Relaxed crystal structures

Li2AuBi (Cmcm), relaxed in r2SCAN+rVV10:
{"group": "Cmcm", "cell": {"a": 8.278, "b": 7.203, "c": 5.556}, "sites": [["Li", "8g", 0.1788, 0.3043, 0.25], ["Au", "4a", 0, 0, 0], ["Bi", "4c", 0, 0.6643, 0.25]]}

Na2AuBi (Cmme), relaxed in r2SCAN+rVV10:
{"group": "Cmme", "cell": {"a": 9.745, "b": 5.981, "c": 7.427}, "sites": [["Na", "8n", 0.171, 0.25, 0.2724], ["Au", "4c", 0, 0, 0], ["Bi", "4g", 0, 0.25, 0.6847]]}

Na2AgBi (Cmme), relaxed in r2SCAN+rVV10:
{"group": "Cmme", "cell": {"a": 9.701, "b": 5.87, "c": 7.767}, "sites": [["Na", "8n", 0.1675, 0.25, 0.2917], ["Ag", "4c", 0, 0, 0], ["Bi", "4g", 0, 0.25, 0.6929]]}

Na2AuBi (P41212), relaxed in r2SCAN+rVV10:
{"group": "P4_12_12", "cell": {"a": 9.795, "c": 5.443}, "sites": [["Na", "8b", 0.2634, -0.0208, 0.4715], ["Au", "4a", 0.5113, 0.5113, 0], ["Bi", "4a", 0.1755, 0.1755, 0]]}
